Relaxed structures: Cmcm YSi(001) on Pnma SrSnO3(001)

4 cells of YSi(001) on 2 of SrSnO3(001), with [1-10] along [100]; the film is strained by +3.9% and −1.1% in the plane and −0.2% along its normal. The learned potential PET-MAD placed the film on the substrate, for up to three pairs of terminations. DFT then relaxed up to 6 Å on each side of the interface, with the rest of the substrate held and the rest of the film rigid, and the same atoms of each slab alone.

The interface (84 O, 24 Si, 28 Sn, 28 Sr and 24 Y atoms), relaxed in r2SCAN+rVV10:
188
Lattice="5.7189 0 0 0 16.1619 0 0 0 44.8" pbc="T T F"
O 1.72 4.113 7.064
O 1.72 8.008 7.065
O 1.72 12.194 7.064
O 1.72 16.088 7.065
O 5.391 2.02 7.642
O 5.391 10.101 7.642
Sr 2.829 2.022 7.781
Sr 2.829 10.103 7.781
Sr 2.865 6.062 7.984
Sr 2.865 14.143 7.984
Sn 0.104 0.051 8.149
Sn 0.104 3.989 8.149
Sn 0.104 8.132 8.149
Sn 0.104 12.07 8.149
O 5.427 6.061 8.241
O 5.427 14.142 8.241
O 4.044 0.218 9.202
O 4.045 3.822 9.203
O 4.044 8.299 9.202
O 4.045 11.903 9.203
O 1.123 0.256 9.871
O 1.123 3.783 9.87
O 1.123 8.337 9.871
O 1.123 11.864 9.87
O 2.738 6.06 10.516
O 2.738 14.141 10.516
Sn 2.858 -0.001 10.911
Sn 2.857 4.04 10.91
Sn 2.858 8.08 10.911
Sn 2.857 12.121 10.91
Sr 5.521 2.021 10.964
Sr 0.133 6.061 10.961
Sr 5.521 10.101 10.964
Sr 0.133 14.142 10.961
O 2.976 2.02 11.298
O 2.976 10.101 11.298
O 4.475 4.323 12.169
O 4.475 7.799 12.169
O 4.475 12.404 12.169
O 4.475 15.88 12.169
O 1.615 4.323 12.543
O 1.615 7.799 12.543
O 1.615 12.404 12.543
O 1.615 15.88 12.543
O 0.071 2.02 13.405
O 0.071 10.101 13.405
Sn 0 0 13.786
Sr 2.712 2.02 13.815
Sn 0 4.04 13.786
Sr 3.007 6.061 13.757
Sn 0 8.081 13.786
Sr 2.712 10.101 13.815
Sn 0 12.121 13.786
Sr 3.007 14.142 13.757
O 5.648 6.061 14.166
O 5.648 14.142 14.166
O 4.103 0.282 15.028
O 4.103 3.758 15.028
O 4.103 8.363 15.028
O 4.103 11.839 15.028
O 1.244 0.282 15.402
O 1.244 3.758 15.402
O 1.244 8.363 15.402
O 1.244 11.839 15.402
O 2.789 6.061 16.264
O 2.789 14.142 16.264
Sn 2.859 0 16.645
Sr 5.571 2.02 16.616
Sn 2.859 4.04 16.645
Sn 2.859 8.081 16.645
Sr 5.571 10.101 16.616
Sn 2.859 12.121 16.645
Sr 0.148 6.061 16.674
Sr 0.148 14.142 16.674
O 2.93 2.02 17.025
O 2.93 10.101 17.025
O 4.475 4.323 17.887
O 4.475 7.799 17.887
O 4.475 12.404 17.887
O 4.475 15.88 17.887
O 1.615 4.323 18.262
O 1.615 7.799 18.262
O 1.615 12.404 18.262
O 1.615 15.88 18.262
O 0.071 2.02 19.123
O 0.071 10.101 19.123
Sn 0 0 19.504
Sr 2.712 2.02 19.533
Sn 0 4.04 19.504
Sr 3.007 6.061 19.475
Sn 0 8.081 19.504
Sr 2.712 10.101 19.533
Sn 0 12.121 19.504
Sr 3.007 14.142 19.475
O 5.648 6.061 19.884
O 5.648 14.142 19.884
O 4.103 0.282 20.746
O 4.103 3.758 20.746
O 4.103 8.363 20.746
O 4.103 11.839 20.746
O 1.213 0.263 21.135
O 1.235 3.822 21.135
O 1.24 11.87 21.125
O 1.214 8.308 21.177
O 2.925 6.074 22.05
O 2.809 14.132 21.995
Sr 5.578 2.064 22.342
Sn 2.875 12.093 22.344
Sr 0.149 14.068 22.337
Sn 2.852 16.143 22.308
Sn 2.856 4.054 22.375
Sr 0.084 6.027 22.417
Sn 2.884 8.081 22.366
Sr 5.705 10.193 22.511
O 2.918 2.01 22.624
O 2.759 10.077 22.747
O 4.434 12.243 23.61
O 4.474 15.884 23.57
O 4.431 4.27 23.712
O 4.518 8.085 23.72
O 1.579 12.485 23.932
O 1.518 4.239 23.982
O 1.669 15.893 24.002
O 1.692 7.651 24.055
O 0.055 1.964 24.863
Sr 3.241 14.063 24.882
Sr 2.679 1.952 24.979
Sr 3.095 10.005 25.191
O 0.499 10.079 25.245
Sn 0.009 16.123 25.247
Sr 2.822 5.796 25.266
Sn 0.134 8.073 25.285
Sn 5.569 3.936 25.498
Sn 0.385 12.423 25.587
O 5.309 6.14 25.806
O 3.647 3.684 26.346
O 1.508 14.026 26.393
O 4.618 8.655 26.863
O 2.095 11.441 26.898
O 3.296 0.521 27.157
Y 0.358 10.211 27.727
Y 4.928 6.718 28.001
Y 1.816 15.091 28.098
Y 3.426 2.635 28.183
Si 0.681 3.783 28.213
Si 1.959 7.808 28.158
Si 3.15 11.876 28.171
Si 4.599 16.062 28.237
Y 4.605 13.658 29.927
Si 1.743 12.447 30.036
Y 0.402 1.571 30.136
Si 4.787 4.42 30.055
Y 1.929 5.587 30.089
Si 0.476 8.371 30.086
Y 3.273 9.58 30.089
Si 3.279 0.392 30.235
Si 3.27 11.906 31.936
Y 3.302 2.679 32.04
Si 0.496 3.825 32.011
Y 4.738 6.688 31.995
Si 1.931 7.844 32.023
Y 0.398 10.722 31.995
Y 1.814 14.748 31.995
Si 4.74 15.904 32.016
Si 3.217 0.377 33.906
Y 0.358 1.552 33.926
Si 4.647 4.417 33.906
Y 1.788 5.593 33.926
Si 0.358 8.458 33.906
Y 3.218 9.633 33.926
Si 1.787 12.498 33.906
Y 4.647 13.674 33.926
Si 0.392 3.834 35.837
Si 1.822 7.874 35.837
Si 3.252 11.915 35.837
Si 4.681 15.955 35.837
Y 3.234 2.666 35.862
Y 4.664 6.707 35.862
Y 0.374 10.747 35.862
Y 1.804 14.787 35.862
Y 0.257 1.599 37.731
Y 1.686 5.639 37.731
Y 3.116 9.68 37.731
Y 4.546 13.72 37.731
Si 3.356 0.307 37.771
Si 4.785 4.348 37.771
Si 0.496 8.388 37.771
Si 1.926 12.428 37.771

The strained slab of Cmcm YSi(001) alone (24 Si and 24 Y atoms), relaxed in r2SCAN+rVV10:
48
Lattice="5.7189 0 0 0 16.1619 0 0 0 23.04" pbc="T T F"
Y 3.435 2.591 6.715
Si 0.344 3.882 6.665
Y 4.864 6.632 6.715
Si 1.774 7.922 6.665
Y 0.576 10.672 6.715
Si 3.204 11.963 6.665
Y 2.005 14.713 6.715
Si 4.633 16.003 6.665
Si 3.326 0.344 8.62
Y 0.456 1.527 8.586
Si 4.756 4.384 8.62
Y 1.885 5.568 8.586
Si 0.467 8.425 8.62
Y 3.315 9.608 8.586
Si 1.897 12.465 8.62
Y 4.745 13.649 8.586
Y 3.335 2.639 10.535
Y 4.765 6.68 10.535
Y 0.476 10.72 10.535
Y 1.905 14.761 10.535
Si 0.515 3.799 10.563
Si 1.945 7.839 10.563
Si 3.374 11.88 10.563
Si 4.804 15.92 10.563
Si 3.292 0.357 12.46
Y 0.433 1.532 12.48
Si 4.722 4.397 12.46
Y 1.863 5.573 12.48
Si 0.433 8.438 12.46
Y 3.292 9.614 12.48
Si 1.862 12.479 12.46
Y 4.722 13.654 12.48
Y 3.309 2.646 14.416
Si 0.467 3.814 14.392
Y 4.739 6.687 14.416
Si 1.897 7.855 14.392
Y 0.449 10.727 14.416
Si 3.327 11.895 14.392
Y 1.879 14.768 14.416
Si 4.756 15.936 14.392
Si 3.43 0.287 16.325
Y 0.332 1.579 16.285
Si 4.86 4.328 16.325
Y 1.761 5.62 16.285
Si 0.571 8.368 16.325
Y 3.191 9.66 16.285
Si 2.001 12.409 16.325
Y 4.621 13.701 16.285

The interface (84 O, 24 Si, 28 Sn, 28 Sr and 24 Y atoms), relaxed in r2SCAN+rVV10:
188
Lattice="5.7189 0 0 0 16.1619 0 0 0 44.8" pbc="T T F"
O 3.877 4.15 6.957
O 3.877 12.231 6.957
O 1.741 7.946 7.059
O 1.741 16.027 7.059
O 0.167 2.074 7.723
O 0.167 10.155 7.723
Sr 2.769 2.086 7.855
Sr 2.769 10.167 7.855
Sr 2.857 6.077 8.05
Sr 2.857 14.158 8.05
Sn 5.439 4.011 8.147
Sn 5.439 12.092 8.147
Sn 0.165 0.056 8.187
Sn 0.165 8.137 8.187
O 5.6 6.061 8.393
O 5.6 14.142 8.393
O 4.072 0.272 9.168
O 4.072 8.353 9.168
O 1.373 3.887 9.457
O 1.373 11.968 9.457
O 4.222 3.526 9.632
O 4.222 11.607 9.632
O 1.148 0.187 9.929
O 1.148 8.268 9.929
O 2.856 6.059 10.578
O 2.856 14.14 10.578
Sn 2.881 0.006 10.961
Sr 5.653 2.052 10.995
Sn 2.849 4.03 10.975
Sr 0.142 6.07 11.003
Sn 2.881 8.087 10.961
Sr 5.653 10.133 10.995
Sn 2.849 12.111 10.975
Sr 0.142 14.151 11.003
O 2.812 2.007 11.386
O 2.812 10.088 11.386
O 4.475 4.323 12.221
O 4.475 7.799 12.221
O 4.475 12.404 12.221
O 4.475 15.88 12.221
O 1.615 4.323 12.596
O 1.615 7.799 12.596
O 1.615 12.404 12.596
O 1.615 15.88 12.596
O 0.071 2.02 13.457
O 0.071 10.101 13.457
Sn 0 0 13.838
Sn 0 4.04 13.838
Sr 3.007 6.061 13.809
Sn 0 8.081 13.838
Sn 0 12.121 13.838
Sr 3.007 14.142 13.809
Sr 2.712 2.02 13.867
Sr 2.712 10.101 13.867
O 5.648 6.061 14.218
O 5.648 14.142 14.218
O 4.103 0.282 15.08
O 4.103 3.758 15.08
O 4.103 8.363 15.08
O 4.103 11.839 15.08
O 1.244 0.282 15.455
O 1.244 3.758 15.455
O 1.244 8.363 15.455
O 1.244 11.839 15.455
O 2.789 6.061 16.317
O 2.789 14.142 16.317
Sn 2.859 0 16.697
Sr 5.571 2.02 16.668
Sn 2.859 4.04 16.697
Sr 0.148 6.061 16.726
Sn 2.859 8.081 16.697
Sr 5.571 10.101 16.668
Sn 2.859 12.121 16.697
Sr 0.148 14.142 16.726
O 2.93 2.02 17.077
O 2.93 10.101 17.077
O 4.475 4.323 17.939
O 4.475 7.799 17.939
O 4.475 12.404 17.939
O 4.475 15.88 17.939
O 1.615 4.323 18.314
O 1.615 7.799 18.314
O 1.615 12.404 18.314
O 1.615 15.88 18.314
O 0.071 2.02 19.176
O 0.071 10.101 19.176
Sr 3.007 6.061 19.527
Sr 3.007 14.142 19.527
Sn 0 0 19.556
Sr 2.712 2.02 19.585
Sn 0 4.04 19.556
Sn 0 8.081 19.556
Sr 2.712 10.101 19.585
Sn 0 12.121 19.556
O 5.648 6.061 19.936
O 5.648 14.142 19.936
O 4.103 0.282 20.798
O 4.103 3.758 20.798
O 4.103 8.363 20.798
O 4.103 11.839 20.798
O 1.246 3.819 21.141
O 1.2 0.235 21.19
O 1.214 8.325 21.238
O 1.239 11.862 21.197
O 2.814 14.139 22.041
O 2.968 6.082 22.117
Sr 5.609 2.094 22.377
Sn 2.818 4.051 22.4
Sn 2.879 8.093 22.425
Sn 2.885 12.114 22.411
Sr 0.154 14.106 22.394
Sn 2.852 16.14 22.361
Sr 0.018 6.048 22.461
O 2.812 2.002 22.622
Sr 5.657 10.173 22.56
O 2.874 10.096 22.812
O 4.474 12.363 23.649
O 4.47 15.958 23.695
O 4.267 4.108 23.84
O 4.496 7.964 23.785
O 1.358 4.458 23.871
O 1.619 12.431 24.037
O 1.688 15.832 24.046
O 1.685 7.751 24.13
O 0.31 2.026 24.843
Sr 3.013 1.961 24.982
Sr 2.959 5.844 25.097
Sr 3.189 14.093 25.061
O 0.321 10.079 25.24
Sn 0.107 0.061 25.303
Sr 2.934 9.982 25.272
Sn 0.092 8.056 25.397
Sn 0.234 3.963 25.596
Sn 0.247 12.337 25.558
O 5.326 6.122 25.9
O 2.242 3.749 26.408
O 1.271 14.035 26.38
O 4.39 8.651 26.857
O 1.852 11.414 26.983
O 2.934 0.616 27.206
Y 0.043 10.248 27.802
Y 4.593 6.755 28.064
Y 1.354 15.155 28.102
Y 2.752 2.749 28.232
Si 1.637 7.834 28.275
Si 2.836 11.892 28.281
Si 4.137 16.153 28.346
Si 5.651 3.823 28.414
Y 4.157 13.73 30.027
Si 1.324 12.493 30.092
Si 4.179 4.474 30.201
Y 1.396 5.608 30.207
Si 0.043 8.425 30.173
Y 2.848 9.627 30.224
Si 2.763 0.449 30.304
Y 5.599 1.629 30.264
Si 2.802 11.97 32.034
Si 5.673 3.88 32.134
Y 4.241 6.751 32.097
Si 1.442 7.896 32.124
Y 5.655 10.784 32.084
Y 1.322 14.801 32.091
Si 4.231 15.963 32.11
Y 2.763 2.732 32.158
Si 2.712 0.434 34.011
Y 5.572 1.61 34.032
Si 4.142 4.475 34.011
Y 1.283 5.651 34.032
Si 5.572 8.515 34.011
Y 2.713 9.691 34.032
Si 1.283 12.556 34.011
Y 4.143 13.732 34.032
Si 5.606 3.892 35.943
Si 1.317 7.932 35.943
Si 2.747 11.973 35.943
Si 4.177 16.013 35.943
Y 2.729 2.724 35.968
Y 4.159 6.764 35.968
Y 5.589 10.805 35.968
Y 1.3 14.845 35.968
Y 5.471 1.657 37.837
Y 1.182 5.697 37.837
Y 2.611 9.738 37.837
Y 4.041 13.778 37.837
Si 2.851 0.365 37.877
Si 4.281 4.405 37.877
Si 5.71 8.446 37.877
Si 1.421 12.486 37.877
